Relaxed structures from a DFT study of Ge on N's site at the I1 stacking fault on (0001) in GaN (P63mc)

They can include metastable forms and reference structures, such as a clean host or a free molecule. Learned potentials proposed many of the starting structures, and made any amorphous part.

A guest at one site (Ga108GeN107, charge -1), relaxed in r2SCAN:
216
Lattice="9.551 -5.5143 0 0 11.0286 0 -1.5918 0.9191 23.3344" pbc="T T T"
Ga 9.54 -5.499 0
Ga 7.967 -2.775 0.001
Ga 3.195 0.015 0.001
Ga 6.38 -0.007 0.002
Ga 4.768 2.74 0.001
Ga 0.019 5.516 0.001
Ga 3.164 5.516 0.001
Ga 6.355 5.507 0.002
Ga 1.592 8.286 0.002
N 4.775 -2.757 1.942
Ge 1.591 2.757 1.935
N 7.959 2.757 1.942
N 7.847 -2.774 1.954
N 3.254 -0.088 1.954
N 6.395 -0.016 1.958
N 4.888 2.74 1.954
N 6.339 5.498 1.958
N -0.041 5.62 1.954
N 3.224 5.62 1.954
N 1.591 8.303 1.958
N -0.071 10.94 1.954
Ga 4.828 -0.959 2.599
Ga 1.591 -0.879 2.591
Ga 7.993 -0.939 2.591
Ga 6.428 1.812 2.599
Ga 4.741 4.575 2.591
Ga 7.906 4.556 2.599
Ga 6.306 7.327 2.599
Ga -0.008 7.418 2.599
Ga 3.191 7.418 2.599
Ga 9.343 -3.796 2.688
Ga 3.391 1.719 2.688
Ga 1.592 4.834 2.689
N 1.591 -0.91 4.561
N 4.79 -0.93 4.563
N 7.967 -0.924 4.561
N -0.063 1.802 4.65
N 3.246 1.802 4.65
N 6.384 1.831 4.563
N 4.767 4.591 4.561
N 7.944 4.585 4.563
N 1.591 4.668 4.65
N 6.35 7.345 4.563
N -0.002 7.371 4.563
N 3.185 7.37 4.563
Ga 1.591 2.757 5.115
Ga 4.775 -2.757 5.205
Ga 7.931 -2.754 5.224
Ga 3.194 -0.026 5.224
Ga 6.374 -0.004 5.194
Ga 4.803 2.761 5.224
Ga 7.959 2.757 5.206
Ga -0.017 5.537 5.224
Ga 3.2 5.537 5.224
Ga 6.36 5.51 5.194
Ga 1.591 8.28 5.194
Ga -0.011 11.003 5.224
N 1.591 2.757 7.118
N 4.775 -2.757 7.161
N 7.945 -2.749 7.176
N 3.184 -0.015 7.175
N 6.366 0.001 7.154
N 4.789 2.765 7.176
N 7.959 2.757 7.161
N -0.014 5.523 7.176
N 3.197 5.523 7.175
N 6.369 5.516 7.154
N 1.591 8.27 7.154
N -0.001 11.013 7.175
Ga 4.78 -0.921 7.794
Ga 7.952 -0.915 7.799
Ga 0.005 1.841 7.763
Ga 3.178 1.841 7.763
Ga 6.371 1.835 7.794
Ga 1.591 4.59 7.763
Ga 4.782 4.599 7.799
Ga 7.954 4.594 7.794
Ga 6.363 7.35 7.794
Ga 0 7.357 7.794
Ga 3.183 7.357 7.794
Ga 1.591 10.102 7.799
N 4.779 -0.919 9.746
N 7.958 -0.918 9.75
N 0 1.839 9.728
N 3.182 1.839 9.727
N 6.369 1.836 9.746
N 1.591 4.595 9.728
N 4.777 4.597 9.749
N 7.956 4.595 9.746
N 0.001 7.356 9.746
N 3.183 7.356 9.746
N 6.365 7.35 9.746
N 1.591 10.108 9.749
Ga 4.775 -2.757 10.375
Ga 7.962 -2.759 10.366
Ga -0.001 0.004 10.366
Ga 3.184 0.004 10.365
Ga 6.368 0 10.378
Ga 1.591 2.757 10.359
Ga 4.773 2.755 10.365
Ga 7.959 2.757 10.375
Ga 0.003 5.514 10.367
Ga 3.18 5.514 10.366
Ga 6.366 5.514 10.377
Ga 1.592 8.273 10.377
N 4.775 -2.757 12.325
N 7.96 -2.758 12.321
N -0.001 0.002 12.321
N 3.184 0.001 12.319
N 6.368 0 12.329
N 1.592 2.757 12.316
N 4.774 2.756 12.319
N 7.959 2.757 12.325
N 0.001 5.514 12.322
N 3.182 5.514 12.321
N 6.367 5.514 12.327
N 1.592 8.272 12.327
Ga 7.959 -4.595 12.961
Ga 3.184 -1.836 12.96
Ga 6.368 -1.84 12.961
Ga 1.592 0.92 12.956
Ga 4.774 0.92 12.959
Ga 7.961 0.919 12.961
Ga 0.001 3.676 12.958
Ga 3.183 3.675 12.957
Ga 6.365 3.675 12.96
Ga 1.592 6.433 12.961
Ga 4.774 6.433 12.959
Ga -0.001 9.192 12.959
N 3.184 -1.837 14.906
N 6.366 -1.839 14.908
N 1.593 0.918 14.905
N 4.774 0.92 14.904
N 7.96 0.92 14.908
N 0 3.676 14.907
N 3.185 3.675 14.905
N 6.367 3.675 14.906
N 1.592 6.435 14.908
N 4.776 6.434 14.904
N 7.958 6.432 14.908
N 0 9.19 14.904
Ga 7.958 -2.758 15.545
Ga 3.186 -0.001 15.546
Ga 6.365 0.001 15.541
Ga 1.593 2.756 15.544
Ga 4.777 2.755 15.546
Ga 7.959 2.76 15.546
Ga 0 5.515 15.545
Ga 3.185 5.515 15.541
Ga 6.364 5.513 15.546
Ga 1.592 8.275 15.546
Ga 4.773 8.27 15.546
Ga 0 11.027 15.541
N 7.955 -2.76 17.49
N 3.189 -0.003 17.49
N 6.363 0.003 17.482
N 1.596 2.754 17.489
N 4.781 2.753 17.49
N 7.959 2.764 17.49
N 0 5.519 17.491
N 3.188 5.516 17.482
N 6.361 5.511 17.49
N 1.592 8.278 17.49
N 4.77 8.268 17.49
N 0 11.023 17.482
Ga 3.184 -1.838 18.143
Ga 6.357 -1.833 18.122
Ga 1.592 0.908 18.122
Ga 4.776 0.919 18.143
Ga 7.95 0.925 18.122
Ga 0 3.676 18.124
Ga 3.194 3.681 18.123
Ga 6.367 3.676 18.143
Ga 1.601 6.439 18.122
Ga 4.775 6.433 18.143
Ga 7.959 6.422 18.122
Ga 0 9.191 18.143
N 3.184 -1.838 20.088
N 6.346 -1.828 20.058
N 1.593 0.895 20.058
N 4.776 0.919 20.088
N 7.94 0.932 20.058
N 0 3.676 20.066
N 3.205 3.686 20.058
N 6.367 3.676 20.088
N 1.611 6.446 20.058
N 4.775 6.433 20.088
N 7.958 6.41 20.058
N 0 9.191 20.088
Ga 7.928 -2.775 20.661
Ga 0 0.003 20.738
Ga 3.186 -0.002 20.738
Ga 6.37 -0.002 20.738
Ga 1.623 2.739 20.661
Ga 4.778 2.756 20.738
Ga 7.959 2.76 20.738
Ga 0 5.549 20.661
Ga 3.181 5.512 20.738
Ga 6.365 5.512 20.738
Ga 1.592 8.274 20.738
Ga 4.773 8.27 20.738
N 7.901 -2.791 22.57
N 1.65 2.723 22.57
N 0 5.581 22.57
N 0 0.016 22.69
N 3.194 -0.003 22.682
N 6.381 -0.008 22.69
N 4.783 2.749 22.683
N 7.962 2.768 22.683
N 3.169 5.506 22.69
N 6.356 5.511 22.682
N 1.589 8.282 22.682
N 4.767 8.263 22.682
Ga 0 3.676 23.05
Ga 3.183 -1.838 23.329
Ga 6.367 3.676 23.329

A guest at one site (Ga108GeN107, charge -1), relaxed in r2SCAN:
216
Lattice="9.551 -5.5143 0 0 11.0286 0 -1.5918 0.9191 23.3344" pbc="T T T"
Ga 7.898 -2.731 0.007
Ga 0.034 0.02 -0.001
Ga 6.333 0.02 -0.001
Ga 9.498 0.039 0.007
Ga 8.019 2.783 0.007
Ga 3.183 5.475 -0.001
Ga 6.42 5.554 0.007
Ga 1.584 8.206 0.007
Ga 4.783 8.206 0.007
Ga 3.183 -0.239 0.096
Ga 1.384 2.877 0.096
Ga 4.982 2.877 0.096
N 7.942 -2.75 1.971
N 0.008 0.005 1.968
N 6.359 0.005 1.968
N 7.976 2.765 1.971
N -0.015 5.525 1.971
N 3.183 5.505 1.968
N 6.382 5.525 1.971
N 1.589 8.253 1.971
N 4.777 8.253 1.971
N 3.183 -0.073 2.057
N 1.529 2.793 2.057
N 4.838 2.794 2.057
Ga 3.183 1.838 2.522
Ga 6.367 -3.676 2.613
Ga 4.792 -0.941 2.631
Ga 7.952 -0.915 2.601
Ga -0.028 1.835 2.631
Ga 6.395 1.835 2.631
Ga 1.581 4.621 2.631
Ga 4.786 4.621 2.631
Ga 7.966 4.599 2.601
Ga 3.183 7.344 2.601
Ga 0 7.352 2.613
Ga 1.575 10.087 2.631
N 3.183 1.838 4.525
N 6.367 -3.676 4.568
N 4.789 -0.927 4.583
N 7.961 -0.92 4.562
N -0.014 1.831 4.583
N 6.381 1.831 4.583
N 1.591 4.611 4.583
N 4.776 4.611 4.583
N 7.957 4.594 4.561
N 0 7.352 4.568
N 3.183 7.354 4.561
N 1.578 10.101 4.583
Ga 7.955 -2.754 5.201
Ga 3.183 0.006 5.17
Ga 6.374 -0.004 5.206
Ga 1.597 2.754 5.17
Ga 4.77 2.754 5.17
Ga 7.963 2.76 5.201
Ga -0.005 5.516 5.201
Ga 3.183 5.522 5.206
Ga 6.371 5.516 5.201
Ga 1.592 8.267 5.201
Ga 4.775 8.267 5.201
Ga -0.007 11.025 5.206
N 3.183 0.001 7.134
N 1.592 2.757 7.135
N 4.774 2.757 7.134
N 7.957 -2.755 7.153
N 6.369 -0.001 7.156
N 7.961 2.76 7.153
N -0.003 5.515 7.153
N 3.183 5.516 7.156
N 6.37 5.515 7.153
N 1.592 8.268 7.153
N 4.774 8.268 7.153
N -0.002 11.028 7.156
Ga 6.367 -3.676 7.784
Ga 1.595 -0.918 7.774
Ga 4.772 -0.918 7.774
Ga 7.959 -0.919 7.786
Ga 0.002 1.841 7.776
Ga 3.183 1.838 7.769
Ga 6.364 1.841 7.774
Ga 1.591 4.592 7.776
Ga 4.776 4.592 7.774
Ga 7.96 4.596 7.786
Ga 0 7.352 7.784
Ga 3.183 7.352 7.786
N 6.367 -3.676 9.733
N 1.593 -0.918 9.727
N 4.774 -0.919 9.727
N 7.96 -0.919 9.734
N 0 1.839 9.729
N 3.183 1.838 9.724
N 6.366 1.839 9.727
N 1.591 4.594 9.729
N 4.775 4.594 9.727
N 7.959 4.595 9.734
N 0 7.352 9.733
N 3.183 7.353 9.734
Ga 4.775 -2.756 10.363
Ga 7.96 -2.757 10.364
Ga 0.001 0 10.361
Ga 3.183 0.001 10.36
Ga 6.366 0.001 10.359
Ga 1.593 2.757 10.362
Ga 4.775 2.757 10.36
Ga 7.958 2.757 10.363
Ga 0 5.514 10.364
Ga 3.184 5.513 10.361
Ga 6.365 5.513 10.362
Ga 1.591 8.274 10.362
N 4.775 -2.756 12.311
N 7.958 -2.757 12.313
N 3.184 -0.001 12.31
N 6.368 0 12.307
N 1.592 2.757 12.313
N 4.776 2.758 12.31
N 7.958 2.757 12.311
N -0.001 5.515 12.313
N 3.185 5.515 12.311
N 6.365 5.514 12.309
N 1.591 8.273 12.309
N 0 11.027 12.311
Ga 4.777 0.918 12.948
Ga 1.592 6.436 12.949
Ga 7.957 6.432 12.949
Ga 6.365 -1.836 12.954
Ga 1.592 0.917 12.952
Ga 7.956 0.92 12.954
Ga -0.001 3.677 12.953
Ga 3.185 3.677 12.952
Ga 6.369 3.678 12.953
Ga 4.778 6.435 12.954
Ga -0.001 9.188 12.954
Ga 3.183 9.188 12.953
N 6.361 -1.834 14.897
N 1.592 0.914 14.898
N 4.78 0.916 14.889
N 7.953 0.922 14.897
N -0.004 3.679 14.898
N 3.188 3.679 14.898
N 6.372 3.68 14.897
N 1.592 6.439 14.89
N 4.781 6.437 14.897
N 7.954 6.43 14.89
N 0 9.184 14.897
N 3.183 9.184 14.897
Ga 7.949 -2.762 15.53
Ga 3.193 -0.006 15.53
Ga 6.367 0 15.55
Ga 1.592 2.757 15.531
Ga 4.785 2.752 15.53
Ga -0.001 5.526 15.53
Ga 3.184 5.526 15.53
Ga 6.367 5.515 15.55
Ga 1.591 8.271 15.55
Ga -0.01 11.022 15.53
Ga 4.775 -2.757 15.55
Ga 7.959 2.757 15.55
N 4.775 -2.757 17.495
N 7.938 -2.767 17.465
N 3.203 -0.013 17.465
N 6.367 0 17.496
N 4.796 2.747 17.465
N 1.592 2.757 17.474
N 7.959 2.757 17.495
N -0.002 5.538 17.465
N 3.185 5.538 17.465
N 6.367 5.515 17.496
N 1.592 8.271 17.496
N -0.02 11.016 17.465
Ga 7.962 -4.593 18.145
Ga 6.364 -1.837 18.145
Ga 1.592 0.884 18.068
Ga 4.772 0.921 18.145
Ga 7.957 0.921 18.145
Ga -0.031 3.694 18.068
Ga 3.214 3.694 18.068
Ga 6.37 3.678 18.145
Ga 1.592 6.43 18.145
Ga 4.778 6.435 18.145
Ga -0.001 9.188 18.145
Ga 3.184 9.188 18.145
N 1.591 0.852 19.978
N -0.059 3.71 19.977
N 3.242 3.71 19.977
N 7.973 -4.587 20.098
N 6.359 -1.83 20.09
N 4.761 0.927 20.098
N 7.948 0.922 20.09
N 6.375 3.684 20.09
N 1.592 6.417 20.098
N 4.786 6.437 20.09
N 0.002 9.18 20.09
N 3.181 9.18 20.09
Ga 1.592 2.757 20.457
Ga 4.775 -2.757 20.736
Ga 7.967 -2.74 20.742
Ga 0.019 -0.002 20.742
Ga 3.164 -0.002 20.742
Ga 6.355 0.007 20.744
Ga 4.768 2.775 20.742
Ga 7.959 2.757 20.736
Ga -0.012 5.499 20.742
Ga 3.195 5.499 20.742
Ga 6.379 5.522 20.744
Ga 1.592 8.257 20.744
N 4.775 -2.757 22.684
N 7.847 -2.74 22.696
N 3.224 -0.105 22.696
N 6.339 0.016 22.7
Ge 1.592 2.757 22.677
N 4.887 2.775 22.696
N 7.959 2.757 22.684
N 6.395 5.53 22.7
N -0.071 5.603 22.696
N 3.254 5.603 22.696
N 1.592 8.24 22.7
N -0.041 10.923 22.696
